Relaxed structures: Fm-3m Co2MnSi(110) on P4/nmm NdOCl(001)

3 cells of Co2MnSi(110) on 4 of NdOCl(001), with [001] along [110]; the film is strained by +2.3% and −3.5% in the plane and +0.7% along its normal. The learned potential PET-MAD placed the film on the substrate, for up to three pairs of terminations. DFT then relaxed up to 6 Å on each side of the interface, with the rest of the substrate held and the rest of the film rigid, and the same atoms of each slab alone.

The interface (24 Cl, 36 Co, 18 Mn, 24 Nd, 24 O and 18 Si atoms), relaxed in r2SCAN+rVV10:
144
Lattice="4.0312 4.0312 0 -8.0624 8.0624 0 0 0 44.8" pbc="T T F"
Cl -2.016 4.033 6.619
Cl 2.015 4.033 6.619
Cl -6.047 8.064 6.619
Cl -2.016 8.064 6.619
Nd 0.002 2.016 8.057
Nd -4.029 6.047 8.057
Nd 0.002 6.047 8.057
Nd -4.029 10.078 8.057
O -2.011 2.016 9.3
O -4.026 4.032 9.302
O 0.005 4.032 9.302
O -6.042 6.048 9.3
O -2.011 6.048 9.3
O -8.057 8.064 9.302
O -4.026 8.064 9.302
O -6.042 10.079 9.3
Nd -2.013 4.033 10.539
Nd 2.018 4.033 10.539
Nd -6.044 8.064 10.539
Nd -2.013 8.064 10.539
Cl 0 2.016 11.931
Cl -4.031 6.047 11.931
Cl 0 6.047 11.931
Cl -4.031 10.078 11.931
Cl -2.016 4.031 13.664
Cl 2.016 4.031 13.664
Cl -6.047 8.062 13.664
Cl -2.016 8.062 13.664
Nd 0 2.016 14.994
Nd -4.031 6.047 14.994
Nd 0 6.047 14.994
Nd -4.031 10.078 14.994
O 0 0 16.18
O -2.016 2.016 16.18
O 2.016 2.016 16.18
O -4.031 4.031 16.18
O 0 4.031 16.18
O -6.047 6.047 16.18
O -2.016 6.047 16.18
O -4.031 8.062 16.18
Nd -2.016 4.031 17.366
Nd 2.016 4.031 17.366
Nd -6.047 8.062 17.366
Nd -2.016 8.062 17.366
Cl 0 2.016 18.697
Cl -4.031 6.047 18.697
Cl 0 6.047 18.697
Cl -4.031 10.078 18.697
Cl -2.016 4.031 20.429
Cl 2.016 4.031 20.429
Cl -6.047 8.062 20.429
Cl -2.016 8.062 20.429
Nd -0.005 6.051 21.74
Nd -4.029 10.075 21.738
Nd -0.002 2.017 21.793
Nd -4.032 6.048 21.755
O -0.002 4.053 22.945
O -2.014 6.047 22.931
O 1.993 6.049 22.945
O -4.033 8.067 22.93
O -0.001 8.061 22.931
O -6.027 10.079 22.942
O -2.02 10.08 22.93
O -4.032 12.074 22.942
Nd -2.029 4.045 24.121
Nd 2.015 4.032 24.121
Nd -6.036 8.052 24.119
Nd -2.018 8.064 24.124
Cl 0.001 2.015 25.31
Cl -4.036 6.051 25.411
Cl -0.091 6.138 25.548
Cl -3.949 9.995 25.543
Mn -0.687 6.731 28.157
Mn -3.403 9.447 28.154
Co -2.291 2.418 28.347
Mn 1.985 4.059 28.321
Co -0.405 4.304 28.347
Co -4.993 5.14 28.267
Co -3.127 7.007 28.267
Co -7.718 7.844 28.345
Co -5.831 9.731 28.345
Si -2.691 4.704 28.448
Si -5.431 7.444 28.445
Si -0.031 2.044 28.47
Si -2.046 8.09 30.203
Co 0.994 3.067 30.338
Mn -1.376 3.389 30.33
Co 2.977 5.051 30.338
Si 0.64 5.404 30.262
Co -1.681 5.77 30.272
Mn -4.061 6.075 30.284
Co 0.275 7.725 30.272
Co -4.366 8.455 30.27
Mn -6.747 8.76 30.328
Co -2.411 10.41 30.271
Si -4.731 10.776 30.261
Co -5.062 5.075 32.245
Co -3.062 7.076 32.245
Si -0.03 2.044 32.282
Co -2.383 2.388 32.267
Mn 1.985 4.059 32.285
Co -0.374 4.396 32.266
Si -2.721 4.734 32.253
Mn -0.707 6.751 32.264
Si -5.403 7.416 32.252
Co -7.75 7.754 32.266
Mn -3.386 9.43 32.263
Co -5.741 9.763 32.266
Co 0.98 3.049 34.226
Mn -1.372 3.385 34.226
Co 2.995 5.065 34.226
Si 0.644 5.4 34.226
Co -1.707 5.736 34.226
Mn -4.059 6.072 34.226
Co 0.308 7.752 34.226
Si -2.044 8.088 34.226
Co -4.395 8.424 34.226
Mn -6.746 8.76 34.226
Co -2.379 10.439 34.226
Si -4.731 10.775 34.226
Si -0.028 2.041 36.21
Mn 1.988 4.057 36.21
Co -0.364 4.393 36.21
Si -2.715 4.729 36.21
Co 1.652 6.408 36.21
Mn -0.7 6.744 36.21
Co -3.051 7.08 36.21
Si -5.403 7.416 36.21
Co -1.036 9.096 36.21
Mn -3.387 9.432 36.21
Co -5.739 9.768 36.21
Co -3.723 11.783 36.21
Co 0.98 3.049 38.194
Mn -1.372 3.385 38.194
Co 2.995 5.065 38.194
Si 0.644 5.4 38.194
Co -1.707 5.736 38.194
Mn -4.059 6.072 38.194
Co 0.308 7.752 38.194
Si -2.044 8.088 38.194
Co -4.395 8.424 38.194
Mn -6.746 8.76 38.194
Co -2.379 10.439 38.194
Si -4.731 10.775 38.194

The strained slab of Fm-3m Co2MnSi(110) alone (36 Co, 18 Mn and 18 Si atoms), relaxed in r2SCAN+rVV10:
72
Lattice="4.0312 4.0312 0 -8.0624 8.0624 0 0 0 23.04" pbc="T T F"
Mn 2.016 4.03 6.536
Mn -0.672 6.717 6.536
Mn -3.359 9.405 6.536
Co -2.283 2.418 6.603
Co -0.404 4.297 6.603
Co -4.971 5.106 6.603
Co -3.091 6.985 6.603
Co -7.658 7.793 6.603
Co -5.779 9.672 6.603
Si 0 2.014 6.712
Si -2.687 4.702 6.712
Si -5.375 7.389 6.712
Si 0.672 5.374 8.528
Si -2.015 8.061 8.528
Si -4.703 10.748 8.528
Co 1.027 3.041 8.586
Mn -1.344 3.358 8.595
Co 3.004 5.018 8.586
Co -1.66 5.729 8.586
Mn -4.031 6.045 8.595
Co 0.317 7.706 8.586
Co -4.348 8.416 8.586
Mn -6.718 8.733 8.595
Co -2.371 10.393 8.586
Si 0 2.014 10.547
Co -2.346 2.355 10.543
Co -0.341 4.361 10.544
Si -2.687 4.702 10.547
Co -5.034 5.043 10.543
Co -3.028 7.048 10.544
Si -5.375 7.389 10.547
Co -7.721 7.73 10.543
Co -5.716 9.735 10.544
Mn 2.016 4.03 10.556
Mn -0.672 6.717 10.556
Mn -3.359 9.405 10.556
Co 1.008 3.022 12.512
Mn -1.344 3.358 12.512
Co 3.023 5.038 12.512
Si 0.672 5.373 12.512
Co -1.68 5.709 12.512
Mn -4.031 6.045 12.512
Co 0.336 7.725 12.512
Si -2.016 8.061 12.512
Co -4.367 8.397 12.512
Mn -6.718 8.733 12.512
Co -2.351 10.412 12.512
Si -4.703 10.748 12.512
Si 0 2.014 14.496
Mn 2.016 4.03 14.496
Co -0.336 4.366 14.496
Si -2.687 4.702 14.496
Co 1.68 6.381 14.496
Mn -0.672 6.717 14.496
Co -3.023 7.053 14.496
Si -5.375 7.389 14.496
Co -1.008 9.069 14.496
Mn -3.359 9.405 14.496
Co -5.711 9.741 14.496
Co -3.695 11.756 14.496
Co 1.008 3.022 16.48
Mn -1.344 3.358 16.48
Co 3.023 5.038 16.48
Si 0.672 5.373 16.48
Co -1.68 5.709 16.48
Mn -4.031 6.045 16.48
Co 0.336 7.725 16.48
Si -2.016 8.061 16.48
Co -4.367 8.397 16.48
Mn -6.718 8.733 16.48
Co -2.351 10.412 16.48
Si -4.703 10.748 16.48
